Relaxed structures: HfCo6Si6

The amount of Fe in HfCo6Si6 was varied, by putting it in place of one Co atom in cells of 39 and 13 atoms. In each cell the atoms and the lattice relaxed.

HfCo6Si6 (P6/mmm), relaxed in HSE06:
{"group": "P6/mmm", "cell": {"a": 4.852, "c": 7.395}, "sites": [["Co", "6i", 0, 0.5, 0.2507], ["Hf", "1a", 0, 0, 0], ["Si", "2c", "1/3", "2/3", 0], ["Si", "2d", "1/3", "2/3", 0.5], ["Si", "2e", 0, 0, 0.3437]]}

HfCo6Si6 (P6/mmm), relaxed in HSEsol:
{"group": "P6/mmm", "cell": {"a": 4.811, "c": 7.362}, "sites": [["Co", "6i", 0, 0.5, 0.2505], ["Hf", "1a", 0, 0, 0], ["Si", "2c", "1/3", "2/3", 0], ["Si", "2d", "1/3", "2/3", 0.5], ["Si", "2e", 0, 0, 0.3434]]}

Fe substituting for Co in HfCo6Si6 (P6/mmm), 5.56% Fe, relaxed in r2SCAN (doubtful: the cells may differ in a second way, such as a distortion that only some of them made, so their differences needn't come from the stated change):
39
Lattice="0 8.4064 0 7.2522 -4.2032 -0.002 2.4195 -4.2032 -7.4965" pbc="T T T"
Hf 2.443 -4.203 -7.473
Hf 7.247 -4.203 -7.489
Hf 4.839 0 -7.482
Fe 4.677 -4.203 -5.661
Co 8.55 -6.454 -5.63
Co 6.126 -2.219 -5.619
Co 8.55 -1.953 -5.63
Co 3.71 -1.935 -5.634
Co 2.223 0 -5.626
Co 7.111 0 -5.638
Co 3.71 1.935 -5.634
Co 6.126 2.219 -5.619
Si 7.209 -4.203 -4.899
Si 4.85 0 -4.896
Si 2.432 4.203 -4.89
Si 4.823 -2.83 -3.762
Si 2.415 -1.405 -3.753
Si 7.262 -1.397 -3.752
Si 2.415 1.405 -3.753
Si 7.262 1.397 -3.752
Si 4.823 2.83 -3.762
Si 7.255 -4.203 -2.585
Si 4.841 0 -2.587
Si 2.42 4.203 -2.579
Co 3.551 -2.234 -1.878
Co 5.967 -1.973 -1.882
Co 2.574 0 -1.882
Co 7.407 0 -1.876
Co 1.129 1.961 -1.862
Co 5.967 1.973 -1.882
Co 3.551 2.234 -1.878
Co 1.129 6.446 -1.862
Co 4.989 4.203 -1.846
Si 4.838 -2.792 -0.001
Si 7.244 -1.397 -0.005
Si 2.425 1.412 -0.002
Si 7.244 1.397 -0.005
Si 4.838 2.792 -0.001
Si 2.425 6.994 -0.002

Fe substituting for Co in HfCo6Si6 (P6/mmm), 5.56% Fe, relaxed in PBEsol (doubtful: the cells may differ in a second way, such as a distortion that only some of them made, so their differences needn't come from the stated change):
39
Lattice="0 8.3858 0 7.2376 -4.1929 -0.0018 2.4144 -4.1929 -7.4942" pbc="T T T"
Hf 2.437 -4.193 -7.471
Hf 7.231 -4.193 -7.487
Hf 4.83 0 -7.48
Fe 4.659 -4.193 -5.658
Co 8.535 -6.442 -5.63
Co 6.119 -2.226 -5.62
Co 3.706 -1.927 -5.634
Co 8.535 -1.944 -5.63
Co 2.218 0 -5.628
Co 7.086 0 -5.638
Co 3.706 1.927 -5.634
Co 6.119 2.226 -5.62
Si 7.201 -4.193 -4.901
Si 4.838 0 -4.899
Si 2.428 4.193 -4.893
Si 4.814 -2.819 -3.76
Si 2.411 -1.399 -3.752
Si 7.246 -1.394 -3.751
Si 2.411 1.399 -3.752
Si 7.246 1.394 -3.751
Si 4.814 2.819 -3.76
Si 7.239 -4.193 -2.58
Si 4.831 0 -2.583
Si 2.413 4.193 -2.575
Co 3.539 -2.236 -1.875
Co 5.95 -1.958 -1.88
Co 2.576 0 -1.878
Co 7.4 0 -1.874
Co 1.123 1.95 -1.86
Co 5.95 1.958 -1.88
Co 3.539 2.236 -1.875
Co 1.123 6.435 -1.86
Co 4.989 4.193 -1.847
Si 4.828 -2.786 -0.001
Si 7.231 -1.394 -0.005
Si 2.419 1.407 -0.003
Si 7.231 1.394 -0.005
Si 4.828 2.786 -0.001
Si 2.419 6.978 -0.003

Fe substituting for Co in HfCo6Si6 (P6/mmm), 5.56% Fe, relaxed in HSE06 (doubtful: the cells may differ in a second way, such as a distortion that only some of them made, so their differences needn't come from the stated change):
39
Lattice="0 8.4 0 7.2403 -4.2 -0.0043 2.4179 -4.2 -7.432" pbc="T T T"
Hf 2.454 -4.2 -7.398
Hf 7.235 -4.2 -7.419
Hf 4.834 0 -7.403
Co 8.524 -6.42 -5.586
Fe 4.675 -4.2 -5.613
Co 6.095 -2.173 -5.562
Co 8.524 -1.98 -5.586
Co 3.691 -1.947 -5.597
Co 2.256 0 -5.569
Co 7.151 0 -5.598
Co 3.691 1.947 -5.597
Co 6.095 2.173 -5.562
Si 7.177 -4.2 -4.867
Si 4.854 0 -4.845
Si 2.423 4.2 -4.841
Si 4.809 -2.836 -3.737
Si 2.41 -1.408 -3.725
Si 7.261 -1.398 -3.723
Si 2.41 1.408 -3.725
Si 7.261 1.398 -3.723
Si 4.809 2.836 -3.737
Si 7.237 -4.2 -2.563
Si 4.84 0 -2.55
Si 2.419 4.2 -2.543
Co 3.568 -2.193 -1.876
Co 5.986 -2.018 -1.88
Co 2.519 0 -1.877
Co 7.357 0 -1.872
Co 5.986 2.018 -1.88
Co 3.568 2.193 -1.876
Co 1.148 1.99 -1.839
Co 4.939 4.2 -1.817
Co 1.148 6.41 -1.839
Si 4.83 -2.777 -0.006
Si 2.433 -1.411 -0.003
Si 7.224 -1.386 -0.011
Si 2.433 1.411 -0.003
Si 7.224 1.386 -0.011
Si 4.83 2.777 -0.006

Fe substituting for Co in HfCo6Si6 (P6/mmm), 5.56% Fe, relaxed in HSEsol (doubtful: the cells may differ in a second way, such as a distortion that only some of them made, so their differences needn't come from the stated change):
39
Lattice="0 8.3328 0 7.1835 -4.1664 -0.0038 2.3984 -4.1664 -7.3927" pbc="T T T"
Hf 2.432 -4.166 -7.359
Hf 7.178 -4.166 -7.379
Hf 4.795 0 -7.364
Co 8.457 -6.369 -5.559
Fe 4.637 -4.166 -5.586
Co 8.457 -1.964 -5.559
Co 3.663 -1.93 -5.567
Co 7.09 0 -5.566
Co 3.663 1.93 -5.567
Co 6.051 -2.162 -5.537
Co 2.234 0 -5.543
Co 6.051 2.162 -5.537
Si 7.125 -4.166 -4.842
Si 4.814 0 -4.823
Si 2.404 4.166 -4.82
Si 4.774 -2.81 -3.717
Si 2.391 -1.396 -3.704
Si 7.201 -1.388 -3.703
Si 2.391 1.396 -3.704
Si 7.201 1.388 -3.703
Si 4.774 2.81 -3.717
Si 7.176 -4.166 -2.543
Si 4.799 0 -2.534
Si 2.403 4.166 -2.527
Co 3.537 -2.18 -1.862
Co 5.936 -1.996 -1.865
Co 2.503 0 -1.864
Co 7.297 0 -1.859
Co 5.936 1.996 -1.865
Co 3.537 2.18 -1.862
Co 1.139 1.978 -1.829
Co 4.905 4.166 -1.81
Co 1.139 6.355 -1.829
Si 4.793 -2.759 -0.006
Si 2.411 -1.399 -0.004
Si 7.17 -1.378 -0.01
Si 2.411 1.399 -0.004
Si 7.17 1.377 -0.01
Si 4.793 2.759 -0.006

Fe substituting for Co in HfCo6Si6 (P6/mmm), 16.7% Fe, spin-polarized, relaxed in r2SCAN:
13
Lattice="4.8573 0 0 -2.4287 4.1968 0 0 0 7.5186" pbc="T T T"
Hf 0 0 0.008
Fe 2.429 0 1.836
Co -1.214 2.098 1.9
Co 1.214 2.098 1.9
Si 0 0 2.604
Si 2.429 1.381 3.776
Si 0 2.816 3.776
Si 0 0 4.944
Co 2.429 0 5.645
Co -1.214 2.098 5.625
Co 1.214 2.098 5.625
Si 2.429 1.422 7.495
Si 0 2.774 7.495

Fe substituting for Co in HfCo6Si6 (P6/mmm), 16.7% Fe, spin-polarized, relaxed in PBEsol:
13
Lattice="4.812 0 0 -2.406 4.2163 0 0 0 7.4731" pbc="T T T"
Hf 0 0 0.027
Fe 2.406 0 1.832
Co -1.203 2.108 1.879
Co 1.203 2.108 1.879
Si 0 0 2.59
Si 2.406 1.379 3.727
Si 0 2.838 3.727
Si 0 0 4.92
Co 2.406 0 5.611
Co -1.203 2.108 5.592
Co 1.203 2.108 5.592
Si 2.406 1.425 7.468
Si 0 2.792 7.468
